Relaxed crystal structures

Cd2SbI (I-42d), relaxed in r2SCAN:
{"group": "I-42d", "cell": {"a": 6.655, "c": 13.752}, "sites": [["Sb", "4a", 0, 0, 0], ["I", "4b", 0, 0, 0.5], ["Cd", "8d", 0.2003, 0.25, 0.125]]}

Zn2SbI (P-4m2), relaxed in r2SCAN+rVV10:
{"group": "P-4m2", "cell": {"a": 4.481, "c": 6.019}, "sites": [["Sb", "1a", 0, 0, 0], ["I", "1c", 0.5, 0.5, 0.5], ["Zn", "2g", 0, 0.5, 0.2034]]}

Cd2SbI (P41212), relaxed in r2SCAN+rVV10:
{"group": "P4_12_12", "cell": {"a": 8.24, "c": 9.331}, "sites": [["Sb", "4a", 0.1739, 0.1739, 0], ["I", "4a", 0.8095, 0.8095, 0], ["Cd", "8b", 0.3465, 0.2902, 0.7742]]}

Cd2SbI (R-3m), relaxed in r2SCAN+rVV10:
{"group": "R-3m", "cell": {"a": 4.346, "c": 21.613}, "sites": [["Sb", "3a", 0, 0, 0], ["I", "3b", 0, 0, 0.5], ["Cd", "6c", 0, 0, 0.2649]]}

Cd2SbI (P-4m2), relaxed in r2SCAN+rVV10:
{"group": "P-4m2", "cell": {"a": 4.837, "c": 6.301}, "sites": [["Sb", "1a", 0, 0, 0], ["I", "1c", 0.5, 0.5, 0.5], ["Cd", "2g", 0, 0.5, 0.2021]]}
